Relaxed structures from a DFT study of these cases:
- N on O's site with added F near the interface of amorphous SiO2 on amorphous InGaZnO4 (model 2)
- N on O's site near the interface of amorphous SiO2 on amorphous InGaZnO4 (model 2)

They can include metastable forms and reference structures, such as a clean host or a free molecule. Learned potentials proposed many of the starting structures, and made any amorphous part.

A periodic cell (FGa20In20NO149Si35Zn20, charge +3, net moment 1 μB), relaxed in r2SCAN:
246
Lattice="11 0 0 0 11 0 0 0 26.7144" pbc="T T T"
In 8.423 5.811 0.108
O 3.451 8.988 0.117
O 7.303 3.825 0.408
Zn 10.694 3.451 0.668
O 6.643 6.861 0.664
Zn 5.783 0.127 0.831
O 9.587 10.41 0.798
O 6.653 9.43 0.855
O 9.645 7.658 1.115
Ga 2.476 10.416 1.095
Zn 2.596 7.48 1.197
Zn 2.395 2.418 1.685
O 3.868 6.143 1.658
O 4.136 0.048 1.753
O 1.381 9.101 1.836
O 1.063 3.925 2.024
Zn 10.449 0.536 2.133
O 9.006 5.233 2.116
In 8.406 9.114 2.131
O 1.447 0.79 2.235
O 9.724 2.407 2.174
Zn 10.627 6.48 2.281
In 7.858 3.405 2.416
In 5.628 6.627 2.491
O 1.425 6.731 2.91
O 3.532 3.182 2.981
In 2.753 5.1 3.092
O 6.639 1.947 3.255
O 7.31 7.675 3.281
O 6.725 4.947 3.44
Ga 4.562 10.215 3.395
O 9.008 10.686 3.438
Ga 1.664 8.455 3.636
In 0.046 3.238 3.729
O 3.578 8.692 3.72
O 6.347 10.154 3.776
Ga 8.31 6.09 3.866
Zn 4.849 2.278 4.018
O 9.912 6.979 4.112
Zn 1.926 0.632 4.179
Ga 7.398 0.624 4.327
O 4.488 6.177 4.434
O 3.823 0.522 4.492
O 9.564 4.327 4.69
O 0.925 9.891 4.682
Zn 10.172 0.02 4.997
O 0.48 1.641 5.008
O 1.541 4.563 4.952
Ga 5.862 5.042 5.133
Zn 6.858 8.591 5.091
O 8.716 1.282 5.517
O 1.902 7.581 5.502
Ga 3.811 7.571 5.511
O 4.641 3.64 5.551
In 10.935 5.982 5.589
O 7.17 6.513 5.577
O 6.137 1.048 6.002
Ga 2.849 3.754 6.039
O 5.121 8.824 6.131
O 7.08 4.131 6.328
O 8.009 9.702 6.298
In 9.008 3.171 6.404
O 10.537 8.112 6.449
Ga 1.253 9.141 6.415
In 4.415 10.949 6.477
O 2.699 1.936 6.563
F 0.038 10.952 7.003
Ga 0.929 1.637 7.117
Zn 5.997 2.702 7.08
Zn 7.688 0.441 7.193
O 9.542 5.394 7.224
O 3.941 6.731 7.243
O 2.684 9.922 7.226
Ga 7.694 5.745 7.255
O 10.769 2.995 7.508
N 10.246 8.222 7.741
O 2.546 4.334 7.757
Ga 8.38 8.812 7.818
Zn 5.455 7.743 7.866
O 7.96 2.154 8.109
O 7.351 7.371 8.184
O 0.303 8.691 8.372
O 4.988 0.047 8.523
Zn 3.141 2.592 8.511
Ga 2.791 6.024 8.512
Zn 10.846 4.595 8.576
O 5.039 2.849 8.726
O 1.625 1.502 8.941
O 6.928 4.947 8.893
O 0.925 6.098 8.961
In 3.491 9.698 9.164
O 8.118 9.981 9.194
O 5.11 8.311 9.727
Ga 8.555 2.483 9.81
O 2.588 7.845 9.766
Ga 5.36 4.335 9.885
O 3.998 5.614 9.932
Ga 0.772 7.596 10.068
O 9.987 1.395 10.167
In 5.072 1.218 10.344
O 9.35 4.262 10.261
Ga 7.945 5.525 10.302
Zn 9.634 10.515 10.334
Ga 0.724 1.979 10.448
O 3.252 0.029 10.723
In 6.878 8.944 10.693
O 1.21 3.76 10.851
O 0.111 9.246 10.891
O 7.239 2.057 11.066
O 4.389 3.158 11.114
Ga 4.04 7.272 11.084
O 8.24 7.122 11.156
O 6.474 4.978 11.426
Ga 2.91 4.165 11.585
O 5.816 10.651 11.615
Zn 10.742 4.748 11.763
O 0.227 6.697 11.773
O 8.499 9.802 11.883
In 1.741 10.266 11.881
O 0.907 1.176 12.106
O 3.073 8.55 12.244
O 3.17 5.931 12.32
O 5.641 7.899 12.269
In 9.819 8.245 12.425
Zn 6.877 3.434 12.544
In 7.432 0.484 12.698
In 6.966 6.449 12.993
Zn 1.754 7.247 13.089
In 4.579 9.647 13.202
O 2.657 3.576 13.333
O 10.503 3.827 13.548
O 6.203 2.079 13.649
O 8.089 4.72 13.553
O 0.582 8.895 13.598
O 9.071 0.881 13.829
In 1.018 2.316 13.801
O 2.571 10.591 13.882
O 8.623 7.416 13.962
In 3.496 5.143 14.339
O 5.855 10.701 14.41
O 5.418 6.083 14.479
Si 9.273 4.234 14.58
Si 1.3 9.941 14.659
Si 5.692 1.24 14.948
O 0.238 0.127 14.983
O 2.232 6.684 15.047
Si 9.592 0.101 15.116
O 9.015 9.598 15.172
O 4.173 1.62 15.336
O 8.626 3.054 15.448
Si 8.395 8.148 15.411
O 4.223 8.23 15.55
O 6.784 8.055 15.63
O 1.664 2.641 15.661
O 9.832 5.265 15.713
Si 5.46 7.166 15.719
O 1.741 9.146 15.978
Si 2.697 7.856 16.105
O 6.666 1.482 16.211
Si 3.149 2.523 16.193
O 3.903 4.073 16.216
O 9.215 0.779 16.525
Si 8.16 1.996 16.572
O 9.063 7.476 16.694
O 5.219 6.257 17.024
Si 9.432 5.96 17.138
Si 4.713 4.789 17.505
O 3.082 2.036 17.702
O 2.771 7.496 17.652
O 8.162 5.25 17.845
O 5.961 3.894 17.92
O 8.209 2.626 18.045
O 10.602 6.059 18.23
O 0.693 0.84 18.397
Si 7.464 3.963 18.546
O 3.657 4.894 18.689
Si 1.949 1.82 18.829
Si 2.622 7.94 19.218
O 9.805 9.803 19.214
O 1.343 3.232 19.322
O 3.027 9.482 19.448
Si 10.808 0.065 19.535
O 1.122 7.602 19.67
Si 10.892 6.568 19.754
O 2.832 1.105 19.983
O 3.589 7.055 20.139
O 7.446 3.982 20.151
Si 3.802 5.468 20.212
O 9.898 1.15 20.348
O 9.694 7.444 20.418
Si 2.518 10.611 20.508
O 0.204 5.232 20.629
Si 9.252 8.998 20.559
O 0.922 10.475 20.565
Si 1.272 4.012 20.739
O 5.295 5.298 20.712
O 7.654 9.033 20.904
O 2.715 4.674 21.096
Si 6.488 4.465 21.373
O 7.702 0.529 21.831
Si 9.328 0.584 21.762
O 9.77 9.979 21.802
O 0.955 2.877 21.853
O 3.108 10.483 21.979
Si 7.166 10 22.142
O 5.798 3.224 22.153
O 7.284 5.447 22.338
O 5.576 9.839 22.254
O 9.959 1.49 22.946
Si 4.344 10.578 22.984
Si 0.391 2.213 23.198
O 4.854 1.063 23.351
O 8.807 7.378 23.363
Si 5.259 2.602 23.522
O 9.565 4.922 23.459
Si 8.237 5.863 23.559
O 7.767 9.727 23.638
O 1.283 1.133 24.052
O 3.899 3.302 24.141
O 0.39 3.371 24.318
O 0.896 5.904 24.271
Si 8.8 8.68 24.319
O 3.827 9.9 24.357
Si 10.727 4.811 24.542
O 6.441 2.822 24.634
O 3.138 7.309 24.759
O 10.228 9.238 24.775
O 7.548 5.669 24.978
Si 3.921 8.619 25.321
Si 2.023 6.295 25.355
O 5.494 8.259 25.381
Si 1.13 1.217 25.667
Si 3.437 3.453 25.678
O 8.082 8.255 25.741
O 2.741 4.896 25.901
O 10.225 4.84 26.109
Si 6.37 2.842 26.245
O 10.688 1.736 26.278
O 2.331 2.297 26.261
O 1.439 10.763 26.311
Zn 8.906 0.865 26.484
Si 6.65 8.207 26.468
O 4.762 3.078 26.602
O 1.254 7.08 26.557
O 6.972 1.335 26.693
In 10.949 8.89 26.657

A periodic cell (FGa20In20NO149Si35Zn20, charge +4), relaxed in HSE06:
246
Lattice="11 0 0 0 11 0 0 0 26.7144" pbc="T T T"
In 8.389 5.75 0.106
O 3.419 8.968 0.085
O 7.266 3.796 0.462
Zn 10.729 3.444 0.645
O 6.627 6.81 0.64
O 9.545 10.427 0.746
Zn 5.717 0.05 0.759
O 6.617 9.381 0.797
O 9.615 7.712 1.141
Ga 2.435 10.389 1.067
Zn 2.555 7.477 1.158
O 4.087 0.01 1.734
Zn 2.453 2.389 1.662
O 3.811 6.167 1.688
O 1.361 9.065 1.829
Zn 10.431 0.565 2.047
O 1.11 3.896 2.015
In 8.355 9.177 2.083
O 1.443 0.781 2.222
O 9.737 2.443 2.161
O 8.982 5.276 2.154
Zn 10.568 6.544 2.314
In 5.619 6.552 2.441
In 7.878 3.405 2.459
O 3.561 3.176 2.978
O 1.349 6.694 3.01
In 2.744 5.077 3.09
O 7.265 7.691 3.204
O 6.728 1.999 3.433
O 6.726 4.961 3.44
Ga 4.51 10.226 3.392
O 8.999 10.724 3.399
Ga 1.591 8.455 3.623
In 0.102 3.184 3.683
O 6.306 10.209 3.663
O 3.476 8.728 3.787
Ga 8.274 6.177 3.855
Zn 4.897 2.318 4.021
Zn 1.966 0.685 4.159
O 9.871 7.037 4.226
Ga 7.428 0.563 4.418
O 4.498 6.192 4.421
O 3.856 0.547 4.514
O 9.718 4.297 4.704
O 0.905 9.909 4.688
Zn 10.206 0.076 4.922
Zn 6.736 8.6 4.92
O 0.512 1.644 4.987
O 1.663 4.559 4.985
Ga 5.901 5.07 5.144
In 0.033 5.914 5.472
O 7.19 6.528 5.548
Ga 3.755 7.573 5.466
O 8.783 1.275 5.589
O 4.718 3.659 5.592
O 1.759 7.607 5.572
O 5.09 8.837 6.034
O 7.921 9.79 5.964
O 6.21 1.019 6.149
Ga 2.932 3.76 6.108
O 7.216 4.171 6.301
In 9.131 3.179 6.398
Ga 1.399 9.291 6.377
In 4.47 10.975 6.494
O 2.726 1.939 6.57
O 10.076 8.41 6.975
Zn 6.144 2.765 7.108
F 0.205 10.952 7.07
Ga 1.022 1.664 7.25
O 9.708 5.499 7.197
Ga 7.821 5.771 7.226
O 3.91 6.732 7.179
Zn 7.841 0.508 7.268
O 2.826 9.936 7.263
Ga 8.215 8.873 7.448
O 10.862 3.027 7.559
Zn 5.447 7.743 7.751
O 2.686 4.25 7.86
O 8.077 2.27 8.128
O 7.405 7.423 8.072
N 10.573 8.259 8.11
O 0.757 8.563 8.142
Zn 3.384 2.384 8.495
Ga 2.928 5.952 8.524
O 4.568 0.54 8.603
Zn 10.946 4.66 8.591
O 5.247 3.017 8.768
O 8.239 10.095 8.826
O 7.071 5.055 8.886
O 1.733 1.429 9.037
O 1.11 6.091 9.1
O 5.295 8.766 9.327
In 3.523 9.849 9.28
Ga 8.666 2.552 9.823
Ga 5.448 4.471 9.902
O 4.217 5.839 9.889
O 2.723 7.957 9.961
O 10.045 1.382 10.111
Zn 9.662 10.497 10.146
O 9.449 4.301 10.295
Ga 8.044 5.546 10.326
Ga 0.972 7.472 10.309
In 5.301 1.416 10.382
Ga 0.763 1.952 10.482
In 6.927 8.964 10.51
O 0.127 9.142 10.767
O 1.216 3.712 10.924
O 7.356 2.132 11.086
O 4.394 3.223 11.075
O 8.251 7.171 11.127
O 3.385 10.821 11.13
Ga 3.946 7.206 11.274
O 6.565 4.981 11.433
O 5.976 10.732 11.435
Ga 2.888 4.027 11.697
O 8.536 9.826 11.671
Zn 10.768 4.686 11.871
O 0.241 6.664 11.909
O 5.585 7.916 11.996
In 1.604 10.179 11.955
O 0.876 1.132 12.128
O 3.125 5.806 12.331
In 9.76 8.247 12.366
O 2.99 8.435 12.488
Zn 7.006 3.468 12.621
In 7.478 0.467 12.66
In 6.891 6.514 12.947
In 4.45 9.895 12.859
Zn 1.662 7.222 13.3
O 2.664 3.487 13.43
O 6.193 2.073 13.581
O 10.488 3.739 13.606
O 8.136 4.799 13.569
O 0.465 8.959 13.579
O 9.052 0.809 13.841
In 1.014 2.208 13.87
O 8.497 7.521 13.903
O 2.453 10.633 13.918
O 5.762 10.702 14.218
In 3.476 5.108 14.387
O 5.345 6.181 14.412
Si 9.263 4.216 14.615
Si 1.227 9.94 14.698
Si 5.655 1.21 14.858
O 0.182 0.123 15.062
O 2.197 6.612 15.127
Si 9.544 0.078 15.169
O 4.156 1.606 15.292
O 8.966 9.588 15.254
O 8.516 3.058 15.431
Si 8.31 8.15 15.413
O 6.71 8.088 15.648
O 1.65 2.583 15.711
Si 5.388 7.199 15.721
O 4.139 8.224 15.661
O 9.857 5.209 15.751
O 1.627 9.061 15.966
O 6.633 1.391 16.126
Si 3.149 2.475 16.202
O 3.893 4.03 16.222
Si 2.636 7.823 16.172
O 9.172 0.804 16.541
Si 8.08 1.98 16.555
O 8.985 7.404 16.64
O 5.196 6.208 16.971
Si 9.419 5.933 17.152
Si 4.688 4.769 17.509
O 3.107 1.982 17.708
O 2.671 7.477 17.716
O 5.937 3.891 17.935
O 8.18 5.198 17.877
O 8.115 2.579 18.034
O 10.592 6.115 18.222
O 0.705 0.8 18.401
Si 7.435 3.935 18.563
O 3.631 4.894 18.682
Si 1.959 1.782 18.827
O 9.818 9.776 19.202
O 1.343 3.192 19.307
Si 2.59 7.915 19.285
Si 10.805 0.045 19.536
O 2.998 9.454 19.504
Si 10.861 6.55 19.772
O 1.111 7.558 19.782
O 2.835 1.08 19.989
O 7.424 3.949 20.164
Si 3.772 5.442 20.215
O 3.6 7.033 20.158
O 9.872 1.126 20.324
O 9.656 7.426 20.416
Si 9.229 8.983 20.534
Si 2.499 10.604 20.538
O 0.138 5.175 20.593
O 0.903 10.486 20.595
Si 1.234 3.983 20.715
O 5.251 5.223 20.722
O 7.629 9.033 20.856
O 2.657 4.673 21.079
Si 6.459 4.42 21.38
Si 9.302 0.565 21.737
O 7.681 0.515 21.815
O 0.924 2.86 21.841
O 9.734 9.96 21.781
O 3.083 10.504 22.013
Si 7.143 9.986 22.1
O 5.804 3.17 22.17
O 5.552 9.844 22.211
O 7.229 5.416 22.348
O 9.933 1.465 22.925
Si 4.343 10.568 22.983
Si 0.358 2.194 23.178
O 8.77 7.334 23.343
O 4.865 1.033 23.404
Si 5.257 2.576 23.542
O 9.514 4.882 23.458
Si 8.193 5.828 23.555
O 7.727 9.685 23.599
O 1.249 1.122 24.041
O 3.892 3.284 24.136
O 0.344 3.345 24.308
O 0.841 5.88 24.26
Si 8.759 8.643 24.278
O 3.846 9.867 24.349
Si 10.682 4.782 24.529
O 6.421 2.821 24.668
O 3.077 7.295 24.728
O 10.182 9.206 24.74
O 7.524 5.641 24.984
Si 1.973 6.279 25.328
Si 3.892 8.578 25.293
O 5.448 8.163 25.371
Si 1.104 1.211 25.65
Si 3.411 3.449 25.657
O 8.054 8.219 25.708
O 2.707 4.888 25.874
O 10.192 4.82 26.104
O 2.312 2.285 26.243
O 10.67 1.726 26.276
Si 6.329 2.831 26.275
O 1.397 10.755 26.3
Zn 8.858 0.862 26.407
Si 6.625 8.145 26.429
O 1.211 7.067 26.536
O 4.721 3.09 26.611
In 10.884 8.873 26.611
O 6.913 1.321 26.709

A periodic cell (FGa20In20NO149Si35Zn20, charge +3, net moment 1 μB), relaxed in HSE06:
246
Lattice="11 0 0 0 11 0 0 0 26.7144" pbc="T T T"
O 6.931 1.312 0.015
In 8.399 5.758 0.11
O 3.411 8.957 0.09
O 7.267 3.796 0.436
Zn 10.711 3.418 0.618
O 6.629 6.813 0.649
Zn 5.748 0.061 0.831
O 6.648 9.384 0.826
O 9.587 10.393 0.778
O 9.632 7.672 1.132
Ga 2.441 10.367 1.105
Zn 2.565 7.461 1.188
Zn 2.398 2.354 1.668
O 3.838 6.162 1.702
O 4.118 10.935 1.785
O 1.38 9.032 1.873
O 1.076 3.866 1.995
Zn 10.435 0.514 2.145
O 9.689 2.395 2.088
O 8.985 5.249 2.14
In 8.382 9.13 2.105
O 1.458 0.724 2.229
Zn 10.574 6.498 2.317
In 7.858 3.384 2.432
In 5.645 6.54 2.474
O 3.568 3.161 2.901
O 1.362 6.652 2.991
In 2.749 5.045 3.079
O 7.304 7.657 3.23
O 6.674 1.948 3.346
O 6.727 4.914 3.433
O 8.978 10.701 3.398
Ga 4.529 10.161 3.45
In 0.045 3.145 3.646
Ga 1.577 8.393 3.676
O 3.47 8.678 3.842
O 6.325 10.155 3.756
Ga 8.298 6.113 3.884
Zn 4.849 2.26 3.968
Zn 1.911 0.598 4.225
O 9.899 6.997 4.238
Ga 7.405 0.587 4.38
O 4.504 6.134 4.424
O 3.825 0.499 4.523
O 9.655 4.273 4.651
O 0.389 1.547 4.844
O 0.85 9.796 4.781
O 1.635 4.472 4.948
Zn 6.892 8.582 5.031
Zn 10.1 10.937 5.039
Ga 5.881 4.987 5.138
O 4.687 3.551 5.527
In 0.043 5.852 5.486
O 7.192 6.477 5.523
Ga 3.801 7.536 5.474
O 8.712 1.284 5.565
O 1.759 7.484 5.577
O 5.14 8.834 6.036
O 8.307 9.642 6.011
Ga 2.903 3.642 6.051
O 6.216 0.905 6.183
O 7.151 4.13 6.314
In 9.114 3.176 6.393
O 2.624 1.841 6.542
Ga 1.332 9.114 6.461
In 4.425 10.915 6.502
F 0.054 0.033 7.102
Zn 6.176 2.668 7.148
O 9.645 5.396 7.126
Ga 7.773 5.768 7.218
O 3.972 6.718 7.168
Zn 7.869 0.43 7.268
O 2.76 9.854 7.267
Ga 0.978 1.627 7.366
O 10.877 3.052 7.526
Ga 8.498 8.805 7.582
O 2.826 4.163 7.798
Zn 5.468 7.791 7.775
O 7.387 7.455 8.011
N 10.202 7.996 8.049
O 0.412 8.542 8.001
O 8.09 2.24 8.112
Zn 3.399 2.345 8.469
Ga 2.975 5.876 8.459
O 4.501 0.518 8.581
Zn 10.892 4.695 8.585
O 5.287 2.959 8.814
O 7.051 5.073 8.873
O 8.201 10.115 8.868
O 1.22 5.985 9.021
O 1.731 1.432 9.098
O 10.026 7.39 9.188
In 3.446 9.841 9.287
O 5.213 8.725 9.403
Ga 8.633 2.576 9.819
Ga 5.441 4.46 9.909
O 4.215 5.846 9.868
O 2.606 8.002 9.922
O 10.03 1.43 10.12
Ga 0.805 7.508 10.068
Zn 9.678 10.528 10.153
O 9.421 4.337 10.266
Ga 8.033 5.61 10.295
In 5.202 1.393 10.422
Ga 0.738 1.985 10.523
In 6.902 8.998 10.514
O 0.133 9.276 10.786
O 1.182 3.739 10.947
O 7.344 2.153 11.094
O 4.348 3.243 11.072
O 3.414 10.884 11.129
O 8.152 7.194 11.191
Ga 3.897 7.26 11.193
O 6.554 4.992 11.415
O 5.976 10.753 11.444
Ga 2.857 4.077 11.688
O 8.518 9.852 11.678
Zn 10.739 4.758 11.84
O 0.202 6.713 11.817
In 1.618 10.209 11.946
O 5.536 7.951 12.016
O 0.876 1.164 12.158
O 3.105 5.854 12.304
In 9.763 8.279 12.326
O 2.976 8.48 12.439
In 7.494 0.507 12.637
Zn 6.991 3.495 12.606
In 6.873 6.553 12.927
In 4.465 9.881 12.859
Zn 1.637 7.241 13.192
O 2.648 3.538 13.431
O 6.191 2.092 13.576
O 10.463 3.79 13.59
O 8.1 4.831 13.578
O 0.452 8.951 13.594
O 9.049 0.84 13.849
In 0.99 2.27 13.866
O 8.5 7.551 13.901
O 2.451 10.628 13.917
O 5.749 10.718 14.227
In 3.467 5.164 14.358
O 5.344 6.196 14.419
Si 9.239 4.25 14.604
Si 1.217 9.943 14.688
Si 5.65 1.228 14.848
O 0.178 0.129 15.063
O 2.176 6.654 15.078
Si 9.544 0.098 15.169
O 4.153 1.642 15.281
O 8.942 9.621 15.276
O 8.506 3.086 15.426
Si 8.307 8.172 15.404
O 1.635 2.603 15.711
O 9.838 5.231 15.75
Si 5.385 7.216 15.722
O 6.707 8.102 15.656
O 4.132 8.236 15.661
O 1.624 9.089 15.978
O 6.628 1.41 16.121
Si 2.618 7.838 16.143
Si 3.139 2.507 16.184
O 3.872 4.066 16.211
O 9.178 0.836 16.54
Si 8.075 2.001 16.542
O 8.979 7.431 16.643
O 5.191 6.231 16.98
Si 9.403 5.956 17.146
Si 4.678 4.787 17.494
O 3.104 2.005 17.691
O 2.647 7.458 17.687
O 5.928 3.903 17.913
O 8.164 5.225 17.881
O 8.11 2.601 18.024
O 10.579 6.118 18.22
O 0.706 0.808 18.395
Si 7.421 3.952 18.548
O 3.639 4.892 18.688
Si 1.965 1.788 18.812
Si 2.583 7.909 19.25
O 9.824 9.777 19.202
O 1.35 3.193 19.309
Si 10.808 0.05 19.529
O 2.984 9.451 19.459
Si 10.859 6.546 19.767
O 1.113 7.547 19.775
O 2.847 1.075 19.965
O 3.604 7.044 20.131
O 7.397 3.954 20.151
Si 3.771 5.453 20.213
O 9.873 1.127 20.32
O 9.664 7.428 20.422
Si 9.24 8.985 20.536
Si 2.507 10.597 20.509
O 0.132 5.169 20.588
O 0.911 10.493 20.586
Si 1.235 3.984 20.714
O 5.24 5.239 20.754
O 7.641 9.033 20.865
O 2.65 4.691 21.077
Si 6.45 4.416 21.383
Si 9.312 0.566 21.737
O 7.69 0.512 21.822
O 0.939 2.856 21.84
O 9.748 9.964 21.78
O 3.107 10.475 21.975
Si 7.16 9.981 22.116
O 5.797 3.161 22.167
O 5.572 9.823 22.232
O 7.243 5.395 22.35
O 9.947 1.467 22.919
Si 4.343 10.545 22.975
Si 0.374 2.189 23.18
O 8.759 7.333 23.341
O 4.851 1.018 23.387
O 9.538 4.893 23.447
Si 5.254 2.557 23.538
Si 8.204 5.82 23.555
O 7.757 9.69 23.609
O 1.262 1.108 24.036
O 3.894 3.268 24.138
O 0.362 3.344 24.301
O 0.869 5.873 24.265
Si 8.772 8.632 24.292
O 3.823 9.843 24.332
Si 10.7 4.782 24.525
O 6.425 2.783 24.659
O 3.112 7.267 24.745
O 10.207 9.162 24.748
O 7.539 5.627 24.983
Si 1.997 6.262 25.343
Si 3.897 8.574 25.305
O 5.463 8.202 25.387
Si 1.117 1.178 25.649
Si 3.418 3.422 25.664
O 8.059 8.214 25.717
O 2.718 4.863 25.886
O 10.198 4.817 26.092
O 10.682 1.705 26.249
O 2.32 2.257 26.238
Si 6.339 2.811 26.268
O 1.417 10.728 26.308
Zn 8.888 0.863 26.498
O 1.234 7.052 26.545
Si 6.635 8.156 26.452
O 4.733 3.06 26.603
In 10.908 8.857 26.628

A periodic cell (FGa20In20NO149Si35Zn20, charge +3, net moment 1 μB), relaxed in HSE06:
246
Lattice="11 0 0 0 11 0 0 0 26.7144" pbc="T T T"
Zn 8.998 1.031 0.142
O 6.965 1.394 0.148
In 8.421 5.794 0.087
O 3.45 8.961 0.083
O 7.242 3.886 0.42
Zn 10.76 3.439 0.513
O 6.639 6.838 0.63
O 6.7 9.408 0.823
Zn 5.809 0.088 0.878
O 9.715 10.422 0.923
O 9.644 7.667 1.105
Ga 2.487 10.375 1.088
Zn 2.584 7.476 1.152
Zn 2.42 2.361 1.644
O 3.825 6.172 1.704
O 4.18 10.895 1.797
O 9.587 2.369 1.901
O 1.066 3.875 1.938
O 1.426 9.018 1.869
O 8.979 5.247 2.149
In 8.413 9.117 2.099
O 1.603 0.7 2.178
Zn 10.561 6.51 2.316
Zn 10.546 0.504 2.387
In 7.8 3.379 2.386
In 5.647 6.528 2.442
O 3.553 3.173 2.915
O 1.33 6.641 3.038
In 2.733 5.053 3.076
O 7.292 7.641 3.219
O 6.658 1.948 3.382
O 6.693 4.897 3.425
O 8.872 10.659 3.443
In 10.937 3.209 3.522
Ga 4.5 10.144 3.465
Ga 1.577 8.396 3.666
O 6.272 10.133 3.845
Ga 8.275 6.089 3.875
O 3.452 8.661 3.898
Zn 4.821 2.237 3.97
O 9.863 6.992 4.242
Zn 1.905 0.656 4.284
O 0.142 1.35 4.296
Ga 7.385 0.57 4.397
O 4.462 6.089 4.418
O 3.813 0.483 4.561
O 9.597 4.253 4.642
O 0.826 9.746 4.816
O 1.559 4.428 4.912
Zn 6.896 8.553 5.022
Ga 5.835 4.949 5.129
Zn 9.996 10.776 5.089
O 4.63 3.506 5.55
In 0.029 5.852 5.467
O 7.155 6.451 5.518
Ga 3.788 7.481 5.489
O 8.695 1.249 5.614
O 1.756 7.418 5.629
Ga 2.821 3.588 6.008
O 8.349 9.585 6.008
O 5.142 8.763 6.066
O 6.213 0.869 6.23
O 7.103 4.107 6.314
O 2.368 1.809 6.39
In 9.066 3.16 6.386
Ga 1.345 9.053 6.47
In 4.467 10.806 6.497
F 10.986 0.091 7.08
O 9.615 5.394 7.105
Zn 6.14 2.642 7.157
Ga 7.743 5.751 7.205
O 3.986 6.638 7.175
Zn 7.874 0.43 7.308
O 2.756 9.826 7.276
Ga 0.91 1.634 7.497
O 10.816 3.059 7.543
Ga 8.497 8.779 7.594
O 2.782 4.083 7.775
Zn 5.459 7.732 7.797
O 7.388 7.432 8.027
O 0.397 8.57 8.028
O 8.062 2.247 8.134
N 10.205 7.985 8.066
Zn 3.393 2.318 8.447
Ga 2.967 5.798 8.446
O 4.44 0.542 8.556
Zn 10.838 4.726 8.578
O 5.271 2.951 8.833
O 7.036 5.061 8.876
O 8.207 10.106 8.866
O 1.221 5.97 9.01
O 1.732 1.43 9.148
O 10.04 7.364 9.199
In 3.435 9.836 9.292
O 5.226 8.768 9.363
Ga 8.63 2.586 9.827
Ga 5.438 4.451 9.925
O 4.191 5.819 9.873
O 2.606 8.002 9.944
O 10.036 1.436 10.112
Ga 0.814 7.495 10.074
Zn 9.677 10.53 10.159
O 9.418 4.35 10.268
Ga 8.023 5.619 10.287
In 5.182 1.39 10.426
In 6.893 9.001 10.512
Ga 0.728 1.994 10.573
O 0.128 9.274 10.793
O 1.183 3.743 10.971
O 7.35 2.158 11.106
O 4.352 3.236 11.101
O 3.407 10.879 11.133
Ga 3.876 7.242 11.211
O 8.146 7.201 11.187
O 6.552 4.997 11.42
O 5.969 10.757 11.441
Ga 2.859 4.07 11.71
O 8.511 9.858 11.676
O 0.204 6.713 11.823
Zn 10.733 4.764 11.852
O 5.524 7.946 11.995
In 1.613 10.201 11.957
O 0.866 1.157 12.189
O 3.099 5.847 12.32
In 9.759 8.284 12.324
O 2.97 8.475 12.458
In 7.49 0.513 12.638
Zn 6.993 3.498 12.614
In 6.869 6.557 12.925
In 4.459 9.878 12.867
Zn 1.626 7.242 13.213
O 2.645 3.535 13.452
O 6.193 2.093 13.58
O 10.461 3.787 13.595
O 8.103 4.837 13.577
O 0.447 8.955 13.602
O 9.051 0.846 13.845
In 0.985 2.271 13.895
O 8.494 7.558 13.895
O 2.452 10.626 13.925
O 5.748 10.72 14.225
In 3.466 5.163 14.376
O 5.342 6.205 14.415
Si 9.237 4.255 14.607
Si 1.215 9.945 14.697
Si 5.65 1.229 14.851
O 0.178 0.136 15.066
O 2.174 6.654 15.089
Si 9.542 0.104 15.167
O 4.152 1.641 15.28
O 8.941 9.627 15.269
O 8.5 3.093 15.429
Si 8.305 8.179 15.4
O 1.641 2.61 15.734
O 9.845 5.238 15.746
Si 5.385 7.223 15.72
O 6.705 8.112 15.65
O 4.129 8.241 15.658
O 1.62 9.089 15.986
O 6.628 1.412 16.124
Si 3.149 2.507 16.195
O 3.887 4.065 16.216
Si 2.619 7.841 16.15
O 9.177 0.843 16.537
Si 8.074 2.007 16.546
O 8.98 7.436 16.635
O 5.198 6.236 16.975
Si 9.413 5.966 17.143
Si 4.689 4.793 17.499
O 3.127 2 17.698
O 2.659 7.459 17.691
O 5.941 3.915 17.92
O 8.178 5.231 17.877
O 8.115 2.606 18.027
O 10.593 6.138 18.21
O 0.72 0.811 18.39
Si 7.436 3.962 18.553
O 3.644 4.901 18.686
Si 1.977 1.79 18.814
O 9.833 9.782 19.195
O 1.367 3.201 19.296
Si 2.599 7.912 19.255
Si 10.819 0.053 19.524
O 2.998 9.456 19.452
Si 10.87 6.554 19.762
O 1.131 7.548 19.78
O 2.855 1.079 19.971
O 3.626 7.05 20.131
O 7.424 3.973 20.153
Si 3.781 5.457 20.214
O 9.887 1.133 20.312
O 9.675 7.436 20.414
Si 9.25 8.993 20.534
Si 2.517 10.597 20.506
O 0.135 5.17 20.571
O 0.921 10.489 20.576
Si 1.243 3.99 20.703
O 5.247 5.223 20.748
O 7.652 9.041 20.862
O 2.653 4.704 21.072
Si 6.479 4.441 21.387
Si 9.327 0.577 21.733
O 7.705 0.522 21.809
O 0.951 2.859 21.822
O 9.762 9.973 21.773
O 3.115 10.464 21.969
Si 7.175 9.994 22.113
O 5.864 3.184 22.194
O 5.586 9.837 22.225
O 7.26 5.459 22.322
O 9.967 1.478 22.907
Si 4.355 10.558 22.964
Si 0.389 2.203 23.171
O 8.799 7.37 23.334
O 4.849 1.04 23.352
O 9.559 4.93 23.401
Si 5.288 2.564 23.544
Si 8.23 5.862 23.53
O 7.77 9.706 23.604
O 1.298 1.133 24.014
O 3.939 3.301 24.131
O 0.897 5.904 24.228
O 0.374 3.377 24.272
Si 8.801 8.667 24.29
O 3.84 9.867 24.328
Si 10.72 4.819 24.48
O 6.444 2.736 24.687
O 3.148 7.282 24.735
O 10.234 9.192 24.753
O 7.565 5.652 24.955
Si 2.015 6.286 25.319
Si 3.927 8.594 25.293
O 5.498 8.242 25.371
Si 1.168 1.172 25.63
Si 3.44 3.446 25.651
O 8.089 8.23 25.712
O 2.722 4.881 25.866
O 10.214 4.865 26.047
O 10.759 1.727 26.231
O 2.367 2.262 26.21
Si 6.348 2.84 26.29
O 1.469 10.715 26.269
Si 6.663 8.187 26.441
O 1.25 7.077 26.52
O 4.743 3.102 26.611
In 10.934 8.912 26.634
